Relaxed structures from a DFT study of interstitial H in amorphous In-Ga-Zn oxide (In:Ga:Zn = 5:1:6)

They can include metastable forms and reference structures, such as a clean host or a free molecule. Learned potentials proposed many of the starting structures, and made any amorphous part.

A periodic cell (Ga6HIn30O90Zn36, charge +1), relaxed in r2SCAN:
163
Lattice="12.7451 0 0 0 12.7451 0 0 0 12.7451" pbc="T T T"
O 6.254 1.567 0.012
O 8.919 12.469 0.131
O 6.813 4.495 0.178
Ga 2.965 5.14 0.228
O 10.511 6.301 0.249
O 1.191 11.528 0.292
O 3.734 3.479 0.545
O 4.787 11.03 0.504
O 4.135 6.465 0.632
O 9.381 8.954 0.586
Zn 8.643 4 0.817
Zn 11.337 9.295 0.793
O 1.161 1.694 0.91
O 1.351 5.638 1.042
Zn 3.001 11.634 1.111
Zn 12.439 2.951 1.194
Zn 12.502 12.631 1.188
Zn 8.95 10.843 1.275
O 10.994 11.178 1.274
In 5.814 3.067 1.424
O 2.587 9.477 1.533
In 9.32 1.182 1.703
In 9.133 7.038 1.652
O 7.1 7.094 1.777
Zn 3.271 7.63 1.852
In 5.63 9.618 1.935
O 11.371 1.338 2.133
In 2.649 2.297 2.189
O 7.786 2.554 2.189
O 9.126 4.978 2.378
O 12.191 8.823 2.53
O 7.633 10.056 2.504
O 2.953 12.713 2.788
O 4.643 2.145 2.865
O 12.221 3.92 2.914
O 2.832 4.26 3.037
O 4.77 8.087 3.136
O 0.394 11.518 3.121
O 9.063 12.354 3.14
In 1.299 9.499 3.166
In 1.093 5.409 3.25
O 5.904 4.652 3.355
Zn 6.165 6.681 3.444
O 2.007 7.354 3.372
In 11.034 11.463 3.409
Zn 10.639 5.003 3.608
O 9.663 7.531 3.61
O 5.25 10.998 3.587
In 4.832 0.309 3.721
O 1.281 1.832 3.949
In 7.851 3.807 3.87
Zn 7.271 11.43 3.88
Ga 1.507 12.716 3.934
Ga 11.376 8.134 4.007
Zn 8.429 9.043 4.039
O 12.025 6.303 4.115
In 11.771 2.158 4.152
Ga 4.235 4.37 4.233
O 6.813 0.468 4.538
O 9.64 2.499 4.469
O 10.35 9.86 4.536
Zn 9.098 0.687 4.817
O 11.187 0.178 4.93
O 7.194 7.58 4.881
In 3.462 7.827 4.883
O 2.413 9.784 4.921
O 9.242 4.956 5.129
O 4.27 5.938 5.313
Zn 4.293 10.576 5.277
Zn 8.824 6.743 5.448
O 1.497 4.943 5.472
O 7.656 10.257 5.528
O 3.881 3.18 5.635
O 12.344 8.442 5.662
O 1.395 12.39 5.715
In 1.759 2.858 5.844
O 4.303 12.543 5.801
O 7.109 3.035 5.861
O 12.45 2.594 6.143
In 0.116 6.404 6.09
Zn 9.061 3.37 6.24
Zn 6.582 8.657 6.343
O 4.649 8.968 6.315
Zn 12.333 12.545 6.411
In 6.28 0.8 6.487
O 1.96 7.445 6.567
In 10.738 9.578 6.591
O 8.61 0.362 6.718
Zn 5.59 3.678 6.767
O 9.673 7.817 6.811
In 1.322 9.48 6.861
Ga 2.793 12.493 6.909
Ga 8.118 11.275 6.957
In 3.035 5.668 7.074
O 12.373 10.684 7.261
O 11.719 5.476 7.514
O 2.273 1.425 7.587
Zn 11.748 3.535 7.659
O 2.742 10.841 7.721
O 6.529 11.76 7.721
O 5.282 1.88 7.886
O 9.788 2.944 7.921
O 9.549 10.736 7.935
O 4.612 4.644 8.073
O 11.903 0.401 8.21
In 9.909 0.869 8.3
O 1.917 4.251 8.293
In 10.175 6.519 8.348
Zn 4.446 8.797 8.297
O 8.212 5.69 8.395
O 6.502 8.628 8.354
In 3.462 2.82 8.692
O 3.519 7.125 8.86
Zn 0.76 1.307 8.974
O 0.887 9.023 9.132
Zn 12.369 11.394 9.141
Zn 8.684 3.976 9.202
O 12.203 2.906 9.491
In 7.059 7.012 9.486
Zn 5.999 1.596 9.614
In 6.368 10.877 9.577
Zn 9.57 9.854 9.697
Zn 2.433 10.545 9.701
Zn 4.177 5.483 9.823
O 10.392 8.019 9.827
O 4.485 10.109 9.854
O 1.291 12.171 9.871
O 7.547 2.792 10.163
O 10.123 5.11 10.172
In 1.916 7.447 10.163
O 9.725 0.834 10.344
In 0.977 4.192 10.288
H 11.048 4.854 10.282
O 2 2.251 10.423
O 4.742 2.959 10.393
Zn 12.11 8.853 10.423
O 0.223 6.219 10.498
O 11.186 10.67 10.511
O 7.974 10.205 10.635
O 6.371 12.739 10.599
O 5.807 5.843 10.692
Zn 6.304 3.953 11.12
O 2.688 5.304 11.107
In 11.094 2.379 11.255
Zn 9.802 6.823 11.313
O 2.586 9.096 11.31
O 7.928 7.195 11.395
In 7.988 1.171 11.592
In 1.397 0.462 11.733
Zn 10.553 12.072 11.708
Zn 3.611 2.285 11.773
Zn 4.405 9.594 11.803
O 12.004 0.64 11.983
Zn 7.816 9.042 12.132
O 12.331 3.897 12.169
O 3.419 0.464 12.335
O 12.577 8.414 12.307
Zn 5.296 12.68 12.339
O 9.459 2.528 12.625
In 12.505 6.138 12.57
In 6.147 6.575 12.743
O 5.917 8.735 12.661
Zn 1.349 9.61 12.719

A periodic cell (Ga6HIn30O90Zn36, charge +1), relaxed in HSE06:
163
Lattice="12.7451 0 0 0 12.7451 0 0 0 12.7451" pbc="T T T"
O 6.275 1.557 0.02
In 6.133 6.568 0.002
O 8.936 12.482 0.124
O 6.785 4.482 0.185
Ga 2.963 5.135 0.237
O 10.54 6.348 0.253
O 1.192 11.538 0.296
O 4.782 11.031 0.5
O 3.734 3.476 0.558
O 4.13 6.458 0.638
O 9.367 8.957 0.589
Zn 8.617 3.988 0.819
Zn 11.325 9.279 0.813
O 1.18 1.707 0.911
O 1.346 5.635 1.048
Zn 3.001 11.653 1.115
Zn 12.453 2.951 1.202
Zn 12.481 12.617 1.18
Zn 8.959 10.849 1.275
O 10.989 11.166 1.316
In 5.815 3.043 1.422
O 2.576 9.473 1.538
In 9.138 7.032 1.646
In 9.326 1.18 1.703
O 7.115 7.063 1.756
Zn 3.277 7.633 1.861
In 5.622 9.641 1.936
O 11.367 1.338 2.136
In 2.652 2.3 2.199
O 7.791 2.552 2.196
O 9.134 4.977 2.36
O 12.214 8.8 2.529
O 7.62 10.072 2.497
O 4.644 2.12 2.843
O 2.954 12.713 2.805
O 12.232 3.913 2.926
O 2.821 4.252 3.051
O 4.775 8.105 3.135
O 0.39 11.506 3.138
In 1.301 9.494 3.166
O 9.061 12.372 3.15
In 1.093 5.41 3.255
O 5.9 4.656 3.375
Zn 6.176 6.694 3.428
O 2.017 7.344 3.382
In 11.03 11.474 3.424
Zn 10.639 4.992 3.599
O 9.674 7.545 3.588
O 5.245 11.017 3.58
In 4.823 0.316 3.744
O 1.278 1.829 3.947
In 7.845 3.811 3.866
Zn 7.265 11.439 3.884
Ga 1.498 12.717 3.929
Ga 11.386 8.126 3.997
Zn 8.431 9.053 4.027
O 12.029 6.294 4.117
In 11.771 2.159 4.154
Ga 4.226 4.39 4.238
O 9.652 2.507 4.472
O 10.362 9.861 4.53
O 6.795 0.465 4.568
Zn 9.102 0.704 4.828
O 11.197 0.187 4.926
O 7.209 7.586 4.867
In 3.457 7.822 4.887
O 2.404 9.769 4.919
O 9.225 4.958 5.103
O 4.246 5.942 5.327
Zn 4.282 10.57 5.264
Zn 8.838 6.75 5.429
O 1.495 4.946 5.488
O 7.658 10.266 5.524
O 3.868 3.179 5.618
O 12.354 8.436 5.644
O 1.402 12.406 5.71
In 1.758 2.861 5.824
O 4.302 12.535 5.812
O 7.108 3.047 5.85
O 12.461 2.614 6.133
In 0.115 6.409 6.083
Zn 9.045 3.385 6.233
Zn 6.575 8.649 6.329
O 4.643 8.965 6.304
Zn 12.339 12.53 6.404
In 6.274 0.771 6.508
O 1.951 7.444 6.577
In 10.751 9.556 6.571
O 8.637 0.355 6.739
Zn 5.569 3.658 6.753
O 9.723 7.786 6.793
In 1.325 9.476 6.856
Ga 2.787 12.499 6.907
Ga 8.14 11.271 6.953
In 3.017 5.664 7.081
O 12.376 10.668 7.239
O 11.734 5.498 7.518
O 2.281 1.433 7.587
Zn 11.769 3.556 7.661
O 2.72 10.849 7.716
O 6.56 11.754 7.733
O 5.286 1.871 7.883
O 9.797 2.967 7.908
O 9.549 10.67 7.905
O 4.591 4.633 8.067
O 11.901 0.399 8.198
In 9.933 0.916 8.295
O 1.921 4.257 8.32
O 6.496 8.561 8.336
Zn 4.471 8.77 8.299
O 8.236 5.694 8.419
In 10.185 6.518 8.352
In 3.456 2.822 8.692
O 3.495 7.121 8.867
Zn 0.761 1.306 8.977
O 0.869 9.033 9.134
Zn 12.373 11.386 9.121
Zn 8.703 3.975 9.217
O 12.201 2.913 9.503
In 7.06 6.988 9.493
Zn 6.004 1.613 9.619
In 6.367 10.904 9.588
Zn 9.556 9.839 9.682
Zn 2.435 10.554 9.693
Zn 4.158 5.486 9.824
O 10.389 8.006 9.826
O 4.506 10.108 9.846
O 1.28 12.174 9.882
In 1.9 7.471 10.148
O 7.545 2.806 10.177
O 10.139 5.108 10.182
O 9.726 0.87 10.33
In 0.98 4.191 10.3
H 11.059 4.855 10.307
O 1.984 2.248 10.429
O 4.724 2.943 10.388
Zn 12.09 8.865 10.435
O 0.254 6.222 10.521
O 11.166 10.681 10.485
O 6.386 0.006 10.601
O 7.949 10.169 10.612
O 5.793 5.844 10.693
Zn 6.278 3.951 11.124
O 2.69 5.268 11.124
In 11.106 2.388 11.271
Zn 9.793 6.81 11.313
O 2.587 9.102 11.293
O 7.917 7.174 11.395
In 7.997 1.186 11.596
In 1.396 0.459 11.739
Zn 10.546 12.102 11.659
Zn 3.577 2.302 11.776
Zn 4.409 9.592 11.799
O 12.007 0.648 11.982
Zn 7.802 9.02 12.127
O 12.328 3.904 12.171
O 3.416 0.466 12.318
O 12.58 8.433 12.309
Zn 5.291 12.692 12.334
O 9.465 2.527 12.627
In 12.519 6.152 12.574
O 5.906 8.726 12.682
Zn 1.361 9.615 12.715

A periodic cell (Ga6HIn30O90Zn36, charge +1), relaxed in r2SCAN:
163
Lattice="12.7451 0 0 0 12.7451 0 0 0 12.7451" pbc="T T T"
O 6.206 1.578 0.005
O 10.452 6.182 0.084
O 6.8 4.492 0.177
Ga 2.956 5.136 0.182
O 9.005 12.516 0.164
O 1.15 11.492 0.264
O 9.446 8.817 0.427
O 3.736 3.482 0.525
O 4.795 11.015 0.505
O 4.152 6.45 0.575
Zn 8.596 3.971 0.837
Zn 11.392 9.279 0.84
O 1.257 1.677 0.856
O 1.363 5.689 1.003
Zn 12.5 2.868 1.133
Zn 2.984 11.634 1.064
Zn 12.455 12.532 1.131
Zn 8.977 10.897 1.26
In 5.78 3.084 1.44
O 10.974 11.087 1.356
O 2.604 9.442 1.513
In 9.173 6.917 1.641
O 7.146 7.057 1.732
In 9.39 1.274 1.844
Zn 3.307 7.592 1.834
In 5.64 9.613 1.942
O 11.493 1.231 2.088
In 2.649 2.297 2.204
O 7.712 2.549 2.16
O 9.169 4.919 2.396
O 7.688 10.027 2.425
O 12.269 8.693 2.495
O 12.291 3.87 2.847
O 2.977 12.633 2.781
O 4.626 2.118 2.865
O 2.858 4.267 3.013
O 4.822 8.045 3.126
In 1.107 5.399 3.216
In 1.339 9.453 3.17
O 0.398 11.436 3.154
O 9.07 12.334 3.174
O 5.937 4.615 3.362
Zn 6.235 6.632 3.414
O 2.057 7.322 3.368
In 11.032 11.441 3.463
Zn 10.685 4.861 3.609
O 9.705 7.506 3.564
O 5.328 10.982 3.59
In 4.845 0.286 3.713
Zn 7.335 11.447 3.846
O 1.328 1.776 3.949
In 7.907 3.695 3.919
Ga 1.531 12.653 3.919
O 9.696 2.384 3.97
Ga 11.427 8.07 3.979
Zn 8.464 9.018 3.985
In 11.84 2.107 4.091
O 12.02 6.221 4.129
Ga 4.255 4.359 4.218
O 10.389 9.787 4.547
O 6.812 0.491 4.554
O 11.188 0.177 4.945
Zn 9.14 0.767 4.861
O 7.296 7.511 4.858
In 3.507 7.783 4.878
O 2.478 9.747 4.911
O 9.274 4.874 5.155
O 4.308 5.9 5.33
Zn 4.349 10.537 5.274
O 1.526 4.927 5.442
Zn 8.971 6.726 5.421
O 7.676 10.22 5.467
O 3.88 3.134 5.591
O 12.425 8.398 5.603
O 1.405 12.327 5.703
O 4.316 12.498 5.793
In 1.759 2.851 5.856
O 7.127 3.102 5.914
O 12.443 2.592 6.078
In 0.136 6.359 6.095
Zn 6.627 8.58 6.294
O 4.705 8.927 6.303
Zn 12.341 12.464 6.389
In 6.27 0.695 6.515
O 1.993 7.412 6.565
In 10.793 9.439 6.599
O 8.619 0.319 6.704
Zn 5.495 3.571 6.734
Zn 8.639 4 6.743
In 1.376 9.45 6.839
O 9.876 7.605 6.888
Ga 8.163 11.214 6.905
Ga 2.8 12.464 6.894
In 3.057 5.639 7.076
O 12.396 10.613 7.245
O 2.271 1.391 7.565
Zn 11.714 3.469 7.608
O 11.842 5.408 7.59
O 2.775 10.82 7.714
O 6.573 11.661 7.702
O 5.271 1.8 7.892
O 9.754 2.986 7.928
O 9.563 10.609 7.87
O 4.61 4.576 8.082
O 11.866 0.353 8.156
O 1.919 4.199 8.226
In 9.903 0.928 8.264
O 6.58 8.471 8.291
Zn 4.542 8.718 8.293
O 8.394 5.495 8.375
In 10.365 6.385 8.572
In 3.438 2.77 8.722
O 3.561 7.086 8.848
Zn 0.746 1.265 8.94
O 0.938 9.001 9.109
Zn 12.369 11.384 9.094
O 12.255 2.807 9.406
In 7.169 6.877 9.422
Zn 8.759 3.843 9.453
Zn 5.976 1.543 9.638
In 6.391 10.88 9.593
Zn 9.588 9.889 9.667
Zn 2.452 10.521 9.675
Zn 4.211 5.448 9.818
O 10.459 8.048 9.842
O 4.541 10.038 9.837
O 1.285 12.146 9.839
In 1.96 7.418 10.146
O 7.49 2.72 10.226
In 0.932 4.192 10.197
O 9.701 0.888 10.315
O 2.003 2.246 10.407
O 4.716 2.895 10.408
O 10.256 4.694 10.359
O 0.241 6.233 10.434
Zn 12.199 8.918 10.399
O 11.192 10.696 10.492
O 5.87 5.78 10.644
O 8.012 10.223 10.642
O 6.393 12.707 10.628
O 2.687 5.29 11.056
In 11.076 2.519 11.188
Zn 6.238 3.879 11.168
H 10.107 5.089 11.24
O 7.943 7.228 11.329
O 2.587 9.096 11.291
Zn 9.85 7.536 11.596
Zn 10.551 12.188 11.592
In 1.365 0.454 11.699
In 7.997 1.173 11.675
Zn 3.557 2.248 11.796
Zn 4.395 9.594 11.804
O 11.997 0.721 11.936
Zn 7.71 9.082 12.127
O 12.441 3.876 12.154
O 3.402 0.382 12.258
O 12.55 8.391 12.28
Zn 5.29 12.674 12.344
In 12.494 6.071 12.495
O 9.492 2.542 12.664
In 6.172 6.559 12.695
O 5.889 8.713 12.677
Zn 1.355 9.56 12.72

A periodic cell (Ga6HIn30O90Zn36, charge +1), relaxed in HSE06:
163
Lattice="12.7451 0 0 0 12.7451 0 0 0 12.7451" pbc="T T T"
O 6.224 1.584 0.013
O 10.482 6.187 0.101
O 6.778 4.486 0.19
Ga 2.959 5.136 0.19
O 9.006 12.524 0.154
O 1.155 11.498 0.256
O 9.445 8.803 0.416
O 3.734 3.481 0.538
O 4.793 11.016 0.499
O 4.153 6.445 0.585
Zn 11.378 9.269 0.85
O 1.271 1.665 0.874
Zn 8.572 3.958 0.851
O 1.367 5.695 1.01
Zn 12.515 2.856 1.148
Zn 2.984 11.653 1.064
Zn 12.449 12.532 1.123
Zn 8.981 10.918 1.265
In 5.78 3.073 1.449
O 10.971 11.085 1.372
O 2.594 9.44 1.512
In 9.18 6.913 1.63
O 7.163 7.038 1.709
Zn 3.307 7.597 1.839
In 9.392 1.282 1.855
In 5.634 9.635 1.938
O 11.487 1.222 2.108
In 2.653 2.301 2.211
O 7.706 2.553 2.185
O 9.17 4.926 2.389
O 7.676 10.046 2.412
O 12.289 8.695 2.493
O 4.622 2.086 2.841
O 2.98 12.618 2.804
O 12.302 3.862 2.862
O 2.847 4.258 3.026
O 4.819 8.068 3.118
In 1.111 5.4 3.212
In 1.344 9.458 3.163
O 0.394 11.433 3.164
O 9.061 12.354 3.18
O 5.922 4.622 3.363
Zn 6.232 6.646 3.385
O 2.061 7.317 3.375
O 9.722 7.528 3.532
In 11.031 11.468 3.46
Zn 10.695 4.856 3.594
O 5.327 10.998 3.584
In 4.836 0.287 3.731
O 1.325 1.776 3.945
In 7.908 3.717 3.918
Zn 7.329 11.456 3.853
Ga 1.521 12.656 3.913
O 9.699 2.394 3.98
Ga 11.441 8.071 3.965
Zn 8.468 9.036 3.965
In 11.835 2.108 4.1
O 12.035 6.224 4.115
Ga 4.247 4.379 4.222
O 10.403 9.804 4.521
O 6.785 0.487 4.601
O 7.301 7.529 4.819
O 11.185 0.185 4.945
Zn 9.131 0.782 4.876
In 3.497 7.78 4.879
O 2.46 9.732 4.91
O 9.297 4.887 5.139
O 4.282 5.907 5.339
Zn 4.33 10.523 5.252
Zn 8.973 6.736 5.357
O 1.528 4.924 5.454
O 7.687 10.234 5.467
O 3.871 3.134 5.573
O 12.413 8.388 5.6
O 1.4 12.348 5.697
In 1.761 2.848 5.831
O 4.299 12.478 5.803
O 7.139 3.179 5.888
O 12.456 2.614 6.073
In 0.146 6.36 6.075
Zn 6.624 8.565 6.276
O 4.701 8.921 6.288
Zn 12.339 12.466 6.386
In 6.222 0.612 6.545
O 1.983 7.409 6.569
In 10.798 9.462 6.557
O 8.629 0.316 6.732
Zn 5.49 3.547 6.718
Zn 8.674 3.991 6.718
O 9.849 7.65 6.826
In 1.371 9.439 6.841
Ga 8.183 11.213 6.908
Ga 2.777 12.462 6.896
In 3.045 5.633 7.082
O 12.4 10.607 7.226
O 2.28 1.399 7.561
Zn 11.743 3.497 7.622
O 11.825 5.449 7.57
O 2.747 10.821 7.71
O 6.592 11.626 7.72
O 5.288 1.791 7.885
O 9.772 2.997 7.923
O 9.573 10.579 7.853
O 4.594 4.559 8.071
O 11.86 0.357 8.151
In 9.915 0.955 8.27
O 1.925 4.212 8.258
O 6.57 8.376 8.26
Zn 4.567 8.687 8.291
O 8.439 5.519 8.421
In 10.343 6.462 8.473
In 3.433 2.773 8.719
O 3.541 7.076 8.849
Zn 0.746 1.273 8.945
O 0.925 8.998 9.109
Zn 12.369 11.386 9.08
O 12.271 2.819 9.416
In 7.168 6.855 9.444
Zn 8.785 3.844 9.456
Zn 5.991 1.572 9.642
In 6.38 10.912 9.623
Zn 9.581 9.886 9.658
Zn 2.442 10.517 9.668
Zn 4.202 5.441 9.811
O 10.452 8.028 9.831
O 4.559 10.03 9.827
O 1.278 12.152 9.845
In 1.951 7.424 10.134
O 7.495 2.735 10.24
In 0.949 4.184 10.222
O 9.703 0.922 10.312
O 2.005 2.239 10.41
O 4.706 2.894 10.398
Zn 12.182 8.921 10.405
O 10.253 4.554 10.485
O 0.272 6.226 10.458
O 11.18 10.703 10.473
O 5.859 5.778 10.65
O 7.983 10.175 10.614
O 6.402 12.726 10.633
O 2.696 5.271 11.072
In 11.086 2.545 11.21
Zn 6.227 3.877 11.178
H 10.091 4.99 11.337
O 7.938 7.2 11.337
O 2.587 9.093 11.273
Zn 9.847 7.494 11.586
Zn 10.553 12.216 11.568
In 1.369 0.454 11.701
In 8.009 1.195 11.687
Zn 3.545 2.262 11.797
Zn 4.396 9.586 11.8
O 12.007 0.737 11.935
Zn 7.708 9.053 12.124
O 12.478 3.873 12.173
O 3.401 0.39 12.253
O 12.547 8.401 12.279
Zn 5.289 12.691 12.348
In 12.51 6.065 12.497
O 9.5 2.524 12.707
In 6.16 6.551 12.702
O 5.883 8.706 12.688
Zn 1.361 9.562 12.711

A periodic cell (Ga6HIn30O90Zn36, charge +1), relaxed in r2SCAN:
163
Lattice="12.7451 0 0 0 12.7451 0 0 0 12.7451" pbc="T T T"
O 6.246 1.65 0.036
O 9.501 2.581 0.007
O 6.961 4.513 0.201
Ga 2.947 5.163 0.166
O 1.164 11.501 0.244
O 9.024 12.545 0.192
O 10.354 6.027 0.281
O 3.809 3.546 0.495
O 4.822 11.035 0.504
Zn 8.966 4.329 0.582
O 4.139 6.487 0.551
O 9.399 8.883 0.568
O 1.327 1.797 0.763
Zn 11.342 9.247 0.805
O 1.333 5.667 0.976
Zn 2.998 11.609 1.047
Zn 12.528 2.89 1.112
Zn 12.444 12.484 1.107
Zn 8.98 10.865 1.245
O 10.986 11.089 1.344
In 5.812 3.184 1.44
O 2.585 9.463 1.503
In 9.112 7.045 1.688
In 9.483 1.284 1.835
O 7.087 7.088 1.756
Zn 3.313 7.63 1.823
In 5.686 9.609 1.921
O 11.581 1.241 2.068
In 2.68 2.317 2.175
O 9.077 4.892 2.431
O 7.53 2.212 2.472
O 12.227 8.744 2.513
O 7.692 10.064 2.488
O 2.933 12.646 2.746
O 4.647 2.101 2.81
O 12.283 3.898 2.816
O 2.882 4.292 2.973
H 7.177 1.545 3.118
O 4.807 8.072 3.125
O 0.397 11.443 3.148
In 1.113 5.407 3.183
In 1.325 9.463 3.164
O 9.103 12.378 3.207
O 5.944 4.61 3.332
O 2.05 7.334 3.347
Zn 6.199 6.656 3.442
In 11.039 11.416 3.458
Zn 10.671 4.894 3.58
O 9.689 7.507 3.617
O 5.304 10.981 3.577
In 4.768 0.265 3.7
O 1.356 1.808 3.932
O 9.738 2.41 3.901
In 7.941 3.781 3.94
Zn 7.329 11.478 3.855
Ga 1.506 12.677 3.91
Ga 11.419 8.079 3.996
Zn 8.46 9.051 4.048
In 11.891 2.143 4.069
O 12.024 6.233 4.098
Ga 4.249 4.371 4.207
O 6.756 0.534 4.464
O 10.37 9.804 4.582
O 11.26 0.192 4.917
Zn 9.29 0.788 4.88
O 7.277 7.52 4.875
In 3.492 7.796 4.87
O 2.461 9.752 4.912
O 9.301 4.876 5.197
O 4.327 5.914 5.307
Zn 4.351 10.528 5.26
O 1.554 4.93 5.404
Zn 8.946 6.724 5.441
O 7.635 10.255 5.495
O 3.892 3.135 5.568
O 12.416 8.394 5.615
O 1.421 12.357 5.697
O 4.335 12.496 5.799
In 1.773 2.864 5.876
O 7.116 3.088 5.88
O 12.459 2.585 6.076
In 0.156 6.352 6.06
Zn 6.609 8.582 6.317
O 4.688 8.931 6.309
Zn 12.36 12.48 6.407
In 6.301 0.726 6.472
O 2 7.413 6.556
In 10.797 9.444 6.629
O 8.644 0.323 6.665
Zn 5.493 3.577 6.725
Zn 8.564 4.028 6.79
O 9.846 7.626 6.886
In 1.373 9.447 6.853
Ga 8.173 11.22 6.936
Ga 2.812 12.463 6.896
In 3.074 5.656 7.073
O 12.403 10.624 7.243
O 11.86 5.398 7.527
O 2.288 1.391 7.573
Zn 11.682 3.471 7.586
O 2.765 10.821 7.725
O 6.609 11.738 7.744
O 5.301 1.819 7.874
O 9.738 2.977 7.911
O 9.558 10.596 7.909
O 4.619 4.592 8.075
O 11.857 0.341 8.177
O 1.932 4.194 8.198
In 9.898 0.937 8.278
O 8.276 5.468 8.259
O 6.562 8.463 8.301
Zn 4.535 8.751 8.309
In 10.336 6.337 8.494
In 3.453 2.769 8.731
Zn 0.74 1.265 8.942
O 3.562 7.099 8.857
O 0.896 9.006 9.135
Zn 12.365 11.346 9.121
O 12.233 2.821 9.402
In 7.103 6.816 9.377
Zn 8.836 3.901 9.497
Zn 6.028 1.578 9.615
In 6.413 10.923 9.632
Zn 9.586 9.763 9.693
Zn 2.444 10.536 9.693
Zn 4.194 5.437 9.822
O 4.556 10.081 9.836
O 1.279 12.161 9.842
O 10.403 7.947 9.88
O 7.545 2.748 10.232
In 0.911 4.216 10.164
O 10.185 5 10.242
In 1.958 7.442 10.157
O 9.714 0.91 10.342
O 2.001 2.273 10.393
O 4.745 2.897 10.408
O 0.242 6.251 10.449
Zn 12.113 8.799 10.423
O 11.184 10.652 10.505
O 6.413 0.013 10.659
O 5.844 5.743 10.67
O 8.036 10.25 10.655
O 2.671 5.29 11.042
In 11.078 2.504 11.192
Zn 6.279 3.865 11.212
Zn 9.743 6.619 11.277
O 7.91 7.176 11.301
O 2.607 9.122 11.291
Zn 10.554 12.157 11.581
In 1.38 0.474 11.698
In 8.011 1.199 11.698
Zn 3.553 2.282 11.796
Zn 4.439 9.605 11.795
O 11.999 0.713 11.939
O 12.382 3.892 12.132
Zn 7.859 9.002 12.078
O 3.422 0.409 12.251
O 12.549 8.341 12.316
Zn 5.307 12.732 12.376
In 12.427 6.06 12.493
O 5.957 8.736 12.642
In 6.168 6.573 12.689
Zn 1.337 9.555 12.705

A periodic cell (Ga6HIn30O90Zn36, charge +1), relaxed in HSE06:
163
Lattice="12.7451 0 0 0 12.7451 0 0 0 12.7451" pbc="T T T"
O 6.265 1.653 0.048
O 9.513 2.578 0.017
O 6.939 4.505 0.209
Ga 2.948 5.162 0.172
O 1.17 11.508 0.247
O 9.029 12.558 0.189
O 10.377 6.058 0.28
O 3.813 3.547 0.506
O 4.822 11.038 0.5
Zn 8.935 4.315 0.592
O 4.14 6.482 0.557
O 9.387 8.891 0.573
O 1.345 1.808 0.766
Zn 11.332 9.238 0.822
O 1.33 5.659 0.982
Zn 12.541 2.89 1.122
Zn 3.001 11.622 1.053
Zn 12.431 12.476 1.103
Zn 8.984 10.874 1.251
In 5.807 3.173 1.447
O 10.982 11.086 1.372
O 2.579 9.459 1.508
In 9.123 7.044 1.678
O 7.109 7.057 1.734
In 9.488 1.282 1.846
Zn 3.322 7.633 1.831
In 5.677 9.634 1.922
O 11.577 1.24 2.071
In 2.682 2.319 2.183
O 9.081 4.895 2.424
O 7.531 2.218 2.493
O 12.246 8.737 2.517
O 7.676 10.078 2.485
O 4.642 2.074 2.788
O 12.295 3.892 2.832
O 2.935 12.637 2.767
O 2.869 4.281 2.987
H 7.177 1.559 3.137
O 4.813 8.089 3.122
In 1.116 5.407 3.186
In 1.33 9.459 3.161
O 0.392 11.431 3.166
O 9.102 12.386 3.214
O 5.932 4.611 3.331
Zn 6.209 6.668 3.419
O 2.059 7.325 3.353
In 11.038 11.423 3.468
Zn 10.678 4.886 3.576
O 9.705 7.52 3.594
O 5.298 10.998 3.574
In 4.761 0.269 3.717
O 1.351 1.801 3.925
O 9.746 2.412 3.897
In 7.942 3.797 3.936
Zn 7.322 11.484 3.866
Ga 1.498 12.673 3.908
Ga 11.431 8.074 3.989
Zn 8.463 9.059 4.037
In 11.891 2.139 4.069
O 12.038 6.231 4.093
Ga 4.242 4.386 4.208
O 6.736 0.535 4.498
O 10.381 9.807 4.577
O 11.261 0.196 4.913
Zn 9.291 0.797 4.888
O 7.293 7.525 4.854
In 3.486 7.789 4.874
O 2.447 9.735 4.911
O 9.311 4.883 5.176
Zn 4.335 10.518 5.246
O 4.301 5.915 5.316
O 1.552 4.927 5.422
Zn 8.963 6.732 5.421
O 3.88 3.132 5.55
O 7.641 10.265 5.497
O 12.414 8.383 5.611
O 1.419 12.374 5.694
In 1.773 2.858 5.849
O 4.323 12.483 5.808
O 7.121 3.145 5.858
O 12.471 2.598 6.064
In 0.154 6.351 6.054
Zn 6.603 8.565 6.301
O 4.683 8.925 6.297
Zn 12.357 12.468 6.403
In 6.271 0.669 6.492
O 1.99 7.409 6.56
In 10.803 9.43 6.614
O 8.662 0.32 6.687
Zn 5.482 3.558 6.71
Zn 8.574 4.043 6.776
O 9.865 7.617 6.875
In 1.37 9.437 6.852
Ga 8.193 11.219 6.935
Ga 2.798 12.463 6.897
In 3.053 5.647 7.077
O 12.404 10.609 7.228
O 11.857 5.419 7.52
O 2.296 1.399 7.57
Zn 11.705 3.489 7.589
O 2.741 10.823 7.72
O 6.631 11.721 7.755
O 5.319 1.811 7.866
O 9.749 2.987 7.899
O 9.563 10.558 7.886
O 4.594 4.576 8.064
O 11.855 0.343 8.169
O 1.931 4.206 8.233
In 9.915 0.967 8.278
O 8.282 5.472 8.259
O 6.551 8.38 8.275
Zn 4.559 8.72 8.311
In 10.334 6.342 8.489
In 3.444 2.773 8.729
Zn 0.742 1.269 8.948
O 3.537 7.091 8.86
O 0.889 9.008 9.14
Zn 12.368 11.345 9.107
O 12.233 2.829 9.417
In 7.106 6.787 9.385
Zn 8.847 3.904 9.483
Zn 6.041 1.607 9.618
In 6.406 10.958 9.65
Zn 9.577 9.762 9.681
Zn 2.436 10.532 9.685
Zn 4.18 5.437 9.816
O 4.578 10.076 9.828
O 10.402 7.946 9.869
O 1.273 12.166 9.851
In 1.946 7.451 10.148
In 0.917 4.213 10.183
O 10.184 5.019 10.226
O 9.72 0.944 10.335
O 7.553 2.766 10.251
O 1.993 2.268 10.396
O 4.732 2.89 10.398
Zn 12.097 8.807 10.433
O 0.267 6.248 10.477
O 11.171 10.663 10.487
O 8.008 10.217 10.632
O 6.426 0.033 10.662
O 5.831 5.743 10.671
O 2.673 5.267 11.057
In 11.099 2.495 11.209
Zn 6.261 3.865 11.217
Zn 9.746 6.62 11.273
O 7.901 7.155 11.3
O 2.61 9.118 11.277
Zn 10.551 12.175 11.559
In 1.387 0.468 11.704
In 8.021 1.22 11.708
Zn 3.533 2.298 11.797
Zn 4.444 9.601 11.79
O 12.01 0.71 11.94
O 12.378 3.894 12.137
Zn 7.846 8.982 12.072
O 3.422 0.417 12.247
O 12.549 8.353 12.32
Zn 5.306 0.004 12.376
In 12.438 6.063 12.501
In 6.159 6.568 12.691
O 5.948 8.728 12.663
Zn 1.35 9.557 12.7
